Relaxed surfaces of O7N20Zr24 (P-31m)

Miller indices refer to the conventional cell with roughly a = 5.6 Å, c = 22.4 Å. A slab's termination, or an adsorbate's site, needn't be the most stable one. Unless it was free, the lattice is the bulk crystal's, which may come from another functional.

A (0001) slab with H added as an adsorbate (HN60O21Zr72), relaxed in r2SCAN with the first 81 atoms held:
154
Lattice="0 9.7795 0 -8.4693 4.8897 0 0 0 35.3843" pbc="T T F"
O -0.943 1.633 6.228
O -3.766 3.257 6.228
O -6.584 4.89 6.228
O -0.937 4.89 6.228
O -3.766 6.523 6.228
O -6.589 8.146 6.228
O -0.943 8.146 6.228
O -3.76 9.779 6.228
O -6.589 11.413 6.228
Zr -1.885 3.264 7.178
Zr -4.7 4.89 7.178
Zr -7.531 6.515 7.178
Zr -1.885 6.515 7.178
Zr -4.708 8.154 7.178
Zr -7.523 9.779 7.178
Zr -1.877 9.779 7.178
Zr -4.708 11.405 7.178
Zr -7.531 13.044 7.178
N 0 0 8.462
N -2.823 1.63 8.47
N -5.646 3.26 8.47
N 0 3.26 8.47
N -2.823 4.89 8.462
N -5.646 6.52 8.47
N 0 6.52 8.47
N -2.823 8.15 8.47
N -5.646 9.779 8.462
Zr -0.937 1.623 9.856
Zr -3.76 3.267 9.856
Zr -6.595 4.89 9.856
Zr -0.949 4.89 9.856
Zr -3.76 6.513 9.856
Zr -6.583 8.157 9.856
Zr -0.937 8.157 9.856
Zr -3.772 9.779 9.856
Zr -6.583 11.402 9.856
N -1.887 3.269 11.172
N -4.694 4.89 11.172
N -7.534 6.51 11.172
N -1.887 6.51 11.172
N -4.711 8.159 11.172
N -7.517 9.779 11.172
N -1.871 9.779 11.172
N -4.711 11.4 11.172
N -7.534 13.049 11.172
Zr 0 0 12.52
Zr -2.823 1.63 12.456
Zr -5.646 3.26 12.456
Zr 0 3.26 12.456
Zr -2.823 4.89 12.52
Zr -5.646 6.52 12.456
Zr 0 6.52 12.456
Zr -2.823 8.15 12.456
Zr -5.646 9.779 12.52
N -0.934 1.618 13.806
N -3.757 3.272 13.806
N -6.601 4.89 13.806
N -0.955 4.89 13.806
N -3.757 6.508 13.806
N -6.58 8.161 13.806
N -0.934 8.161 13.806
N -3.778 9.779 13.806
N -6.58 11.397 13.806
Zr -1.837 3.183 15.088
Zr -4.794 4.89 15.088
Zr -7.484 6.597 15.088
Zr -1.837 6.597 15.088
Zr -4.661 8.072 15.088
Zr -7.617 9.779 15.088
Zr -1.971 9.779 15.088
Zr -4.661 11.487 15.088
Zr -7.484 12.962 15.088
O 0 0 16.442
N -2.823 1.63 16.442
N -5.646 3.26 16.442
N 0 3.26 16.442
O -2.823 4.89 16.442
N -5.646 6.52 16.442
N 0 6.52 16.442
N -2.823 8.15 16.442
O -5.646 9.779 16.442
Zr -0.978 1.705 17.806
Zr -3.802 3.194 17.803
Zr -6.509 4.89 17.806
Zr -0.863 4.89 17.802
Zr -3.802 6.585 17.803
Zr -6.634 8.082 17.804
Zr -0.978 8.075 17.806
Zr -3.682 9.779 17.789
Zr -6.634 11.477 17.804
N -1.889 3.269 19.083
N -4.693 4.89 19.089
N -7.532 6.509 19.088
N -1.889 6.51 19.083
N -4.714 8.149 19.072
N -7.513 9.779 19.084
N -1.86 9.779 19.07
N -4.714 11.41 19.072
N -7.532 13.05 19.088
Zr -5.649 3.264 20.436
Zr -8.463 4.89 20.376
Zr -2.82 4.89 20.364
Zr -5.649 6.515 20.436
Zr -8.467 8.151 20.418
Zr -2.822 8.154 20.415
Zr -5.636 9.779 20.354
Zr -8.467 11.407 20.418
Zr -2.822 11.405 20.415
N -0.918 1.623 21.731
N -3.76 3.278 21.727
N -6.594 4.89 21.719
N -0.951 4.89 21.709
N -3.76 6.501 21.727
N -6.583 8.15 21.731
N -0.918 8.156 21.731
N -3.776 9.779 21.678
N -6.583 11.409 21.731
Zr -1.876 3.274 23.042
Zr -1.876 6.505 23.042
Zr -4.681 8.187 22.999
Zr -7.529 9.779 23.039
Zr -1.915 9.779 22.995
Zr -4.681 11.372 22.999
Zr -4.742 4.89 23.081
Zr -7.498 6.469 23.083
Zr -7.498 13.09 23.083
N -5.602 6.598 24.347
N -5.602 12.961 24.347
N 0.001 3.269 24.404
N -2.801 4.89 24.416
N 0.001 6.511 24.404
N -2.826 8.166 24.403
N -5.621 9.779 24.411
N -0.077 9.779 24.356
N -2.826 11.393 24.403
Zr -0.914 1.603 25.643
Zr -3.785 3.267 25.641
Zr -3.785 6.512 25.641
Zr -6.567 8.126 25.645
Zr -0.914 8.177 25.643
Zr -6.567 11.433 25.645
Zr -0.943 4.89 25.789
Zr -3.761 9.779 25.762
O -1.876 3.251 26.625
O -1.876 6.528 26.625
O -7.519 9.779 26.622
O -4.704 8.138 26.663
O -1.868 9.779 26.663
O -4.704 11.421 26.663
O -4.68 4.89 26.803
O -7.534 6.542 26.805
O -7.534 13.017 26.805
Zr -6.584 4.89 27.352
H -6.584 4.89 29.205

A (0001) slab with H added as an adsorbate (HN60O21Zr72), relaxed in r2SCAN with the first 81 atoms held:
154
Lattice="0 9.7795 0 -8.4693 4.8897 0 0 0 35.3843" pbc="T T F"
O -0.943 1.633 6.228
O -3.766 3.257 6.228
O -6.584 4.89 6.228
O -0.937 4.89 6.228
O -3.766 6.523 6.228
O -6.589 8.146 6.228
O -0.943 8.146 6.228
O -3.76 9.779 6.228
O -6.589 11.413 6.228
Zr -1.885 3.264 7.178
Zr -4.7 4.89 7.178
Zr -7.531 6.515 7.178
Zr -1.885 6.515 7.178
Zr -4.708 8.154 7.178
Zr -7.523 9.779 7.178
Zr -1.877 9.779 7.178
Zr -4.708 11.405 7.178
Zr -7.531 13.044 7.178
N 0 0 8.462
N -2.823 1.63 8.47
N -5.646 3.26 8.47
N 0 3.26 8.47
N -2.823 4.89 8.462
N -5.646 6.52 8.47
N 0 6.52 8.47
N -2.823 8.15 8.47
N -5.646 9.779 8.462
Zr -0.937 1.623 9.856
Zr -3.76 3.267 9.856
Zr -6.595 4.89 9.856
Zr -0.949 4.89 9.856
Zr -3.76 6.513 9.856
Zr -6.583 8.157 9.856
Zr -0.937 8.157 9.856
Zr -3.772 9.779 9.856
Zr -6.583 11.402 9.856
N -1.887 3.269 11.172
N -4.694 4.89 11.172
N -7.534 6.51 11.172
N -1.887 6.51 11.172
N -4.711 8.159 11.172
N -7.517 9.779 11.172
N -1.871 9.779 11.172
N -4.711 11.4 11.172
N -7.534 13.049 11.172
Zr 0 0 12.52
Zr -2.823 1.63 12.456
Zr -5.646 3.26 12.456
Zr 0 3.26 12.456
Zr -2.823 4.89 12.52
Zr -5.646 6.52 12.456
Zr 0 6.52 12.456
Zr -2.823 8.15 12.456
Zr -5.646 9.779 12.52
N -0.934 1.618 13.806
N -3.757 3.272 13.806
N -6.601 4.89 13.806
N -0.955 4.89 13.806
N -3.757 6.508 13.806
N -6.58 8.161 13.806
N -0.934 8.161 13.806
N -3.778 9.779 13.806
N -6.58 11.397 13.806
Zr -1.837 3.183 15.088
Zr -4.794 4.89 15.088
Zr -7.484 6.597 15.088
Zr -1.837 6.597 15.088
Zr -4.661 8.072 15.088
Zr -7.617 9.779 15.088
Zr -1.971 9.779 15.088
Zr -4.661 11.487 15.088
Zr -7.484 12.962 15.088
O 0 0 16.442
N -2.823 1.63 16.442
N -5.646 3.26 16.442
N 0 3.26 16.442
O -2.823 4.89 16.442
N -5.646 6.52 16.442
N 0 6.52 16.442
N -2.823 8.15 16.442
O -5.646 9.779 16.442
Zr -0.983 1.702 17.804
Zr -3.802 3.194 17.804
Zr -6.507 4.888 17.796
Zr -0.865 4.89 17.804
Zr -3.802 6.586 17.805
Zr -6.633 8.079 17.806
Zr -0.979 8.079 17.796
Zr -3.68 9.784 17.806
Zr -6.627 11.478 17.798
N -1.888 3.27 19.085
N -4.7 4.891 19.081
N -7.531 6.508 19.079
N -1.885 6.516 19.081
N -4.711 8.16 19.066
N -7.513 9.783 19.079
N -1.871 9.776 19.079
N -4.716 11.398 19.079
N -7.533 13.048 19.085
Zr -0.005 0.008 20.365
Zr -5.639 3.26 20.421
Zr -2.824 4.892 20.358
Zr -5.641 6.526 20.418
Zr -0.004 6.514 20.421
Zr -2.832 8.148 20.418
Zr -8.468 8.152 20.417
Zr -5.642 9.773 20.356
Zr -2.826 11.41 20.417
N -0.94 1.628 21.72
N -3.753 3.268 21.721
N -6.599 4.886 21.703
N -0.954 4.884 21.721
N -3.758 6.509 21.725
N -6.588 8.157 21.725
N -0.932 8.158 21.703
N -3.77 9.784 21.725
N -6.586 11.407 21.705
Zr -1.886 3.266 23.025
Zr -4.711 4.885 23.036
Zr -7.532 6.493 23.04
Zr -1.875 6.523 23.036
Zr -4.711 8.159 23.043
Zr -7.516 9.797 23.041
Zr -1.857 9.769 23.04
Zr -4.727 11.407 23.041
Zr -7.537 13.055 23.056
N -0.021 0.037 24.409
N -2.824 1.632 24.413
N -5.609 3.26 24.401
N -0.001 3.262 24.413
N -2.823 4.889 24.424
N -5.636 6.54 24.411
N -0.019 6.488 24.401
N -2.846 8.15 24.411
N -5.633 9.757 24.42
Zr -6.578 4.92 25.605
Zr -0.972 8.156 25.605
Zr -6.566 11.373 25.608
Zr -0.932 1.614 25.724
Zr -3.775 3.266 25.724
Zr -0.941 4.902 25.724
Zr -3.759 6.51 25.73
Zr -6.593 8.157 25.73
Zr -3.767 9.788 25.73
O -1.881 3.258 26.656
O -4.708 4.892 26.669
O -7.527 6.526 26.671
O -1.882 6.523 26.669
O -4.703 8.147 26.673
O -7.535 9.779 26.672
O -1.888 9.781 26.671
O -4.702 11.415 26.672
O -7.527 13.037 26.873
H -7.526 13.036 27.836

A (0001) slab with H added as an adsorbate (HN60O21Zr72), relaxed in r2SCAN with the first 81 atoms held:
154
Lattice="0 9.7795 0 -8.4693 4.8897 0 0 0 35.3843" pbc="T T F"
O -0.943 1.633 6.228
O -3.766 3.257 6.228
O -6.584 4.89 6.228
O -0.937 4.89 6.228
O -3.766 6.523 6.228
O -6.589 8.146 6.228
O -0.943 8.146 6.228
O -3.76 9.779 6.228
O -6.589 11.413 6.228
Zr -1.885 3.264 7.178
Zr -4.7 4.89 7.178
Zr -7.531 6.515 7.178
Zr -1.885 6.515 7.178
Zr -4.708 8.154 7.178
Zr -7.523 9.779 7.178
Zr -1.877 9.779 7.178
Zr -4.708 11.405 7.178
Zr -7.531 13.044 7.178
N 0 0 8.462
N -2.823 1.63 8.47
N -5.646 3.26 8.47
N 0 3.26 8.47
N -2.823 4.89 8.462
N -5.646 6.52 8.47
N 0 6.52 8.47
N -2.823 8.15 8.47
N -5.646 9.779 8.462
Zr -0.937 1.623 9.856
Zr -3.76 3.267 9.856
Zr -6.595 4.89 9.856
Zr -0.949 4.89 9.856
Zr -3.76 6.513 9.856
Zr -6.583 8.157 9.856
Zr -0.937 8.157 9.856
Zr -3.772 9.779 9.856
Zr -6.583 11.402 9.856
N -1.887 3.269 11.172
N -4.694 4.89 11.172
N -7.534 6.51 11.172
N -1.887 6.51 11.172
N -4.711 8.159 11.172
N -7.517 9.779 11.172
N -1.871 9.779 11.172
N -4.711 11.4 11.172
N -7.534 13.049 11.172
Zr 0 0 12.52
Zr -2.823 1.63 12.456
Zr -5.646 3.26 12.456
Zr 0 3.26 12.456
Zr -2.823 4.89 12.52
Zr -5.646 6.52 12.456
Zr 0 6.52 12.456
Zr -2.823 8.15 12.456
Zr -5.646 9.779 12.52
N -0.934 1.618 13.806
N -3.757 3.272 13.806
N -6.601 4.89 13.806
N -0.955 4.89 13.806
N -3.757 6.508 13.806
N -6.58 8.161 13.806
N -0.934 8.161 13.806
N -3.778 9.779 13.806
N -6.58 11.397 13.806
Zr -1.837 3.183 15.088
Zr -4.794 4.89 15.088
Zr -7.484 6.597 15.088
Zr -1.837 6.597 15.088
Zr -4.661 8.072 15.088
Zr -7.617 9.779 15.088
Zr -1.971 9.779 15.088
Zr -4.661 11.487 15.088
Zr -7.484 12.962 15.088
O 0 0 16.442
N -2.823 1.63 16.442
N -5.646 3.26 16.442
N 0 3.26 16.442
O -2.823 4.89 16.442
N -5.646 6.52 16.442
N 0 6.52 16.442
N -2.823 8.15 16.442
O -5.646 9.779 16.442
Zr -0.976 1.69 17.804
Zr -3.805 3.189 17.804
Zr -6.517 4.89 17.804
Zr -0.859 4.89 17.804
Zr -3.805 6.591 17.804
Zr -6.631 8.074 17.796
Zr -0.976 8.089 17.804
Zr -3.677 9.779 17.796
Zr -6.631 11.485 17.796
N -1.89 3.274 19.074
N -4.689 4.89 19.074
N -7.53 6.517 19.087
N -1.89 6.506 19.074
N -4.713 8.162 19.08
N -7.513 9.779 19.08
N -1.879 9.779 19.087
N -4.713 11.397 19.08
N -7.53 13.042 19.087
Zr 0 0 20.358
Zr -2.815 1.636 20.426
Zr -5.645 3.27 20.426
Zr -0.01 3.256 20.426
Zr -2.823 4.89 20.358
Zr -5.645 6.509 20.426
Zr -0.01 6.524 20.426
Zr -2.815 8.143 20.426
Zr -5.646 9.779 20.375
N -0.93 1.61 21.739
N -3.758 3.27 21.723
N -6.61 4.89 21.739
N -0.953 4.89 21.723
N -3.758 6.509 21.723
N -6.589 8.147 21.705
N -0.93 8.169 21.739
N -3.761 9.779 21.705
N -6.589 11.412 21.705
Zr -1.887 3.269 23.041
Zr -4.694 4.89 23.041
Zr -7.525 6.526 23.036
Zr -1.887 6.51 23.041
Zr -4.719 8.174 23.009
Zr -7.5 9.779 23.009
Zr -1.889 9.779 23.036
Zr -4.719 11.385 23.009
Zr -7.525 13.033 23.036
N 0 0 24.372
N -2.785 1.639 24.417
N -0.027 3.231 24.417
N -5.657 3.297 24.417
N -2.823 4.89 24.434
N -5.657 6.482 24.417
N -0.027 6.548 24.417
N -2.785 8.141 24.417
N -5.646 9.779 24.36
Zr -3.765 3.258 25.705
Zr -0.939 4.89 25.705
Zr -3.765 6.521 25.705
Zr -6.563 8.192 25.657
Zr -3.813 9.779 25.657
Zr -6.563 11.367 25.657
Zr -0.9 1.559 25.856
Zr -6.669 4.89 25.856
Zr -0.9 8.221 25.856
O -4.701 8.143 26.635
O -7.536 9.779 26.635
O -4.701 11.416 26.635
H 0 0 26.664
O -1.87 3.239 26.664
O -4.729 4.89 26.664
O -1.87 6.541 26.664
O -7.429 6.691 26.699
O -2.08 9.779 26.699
O -7.429 12.868 26.699
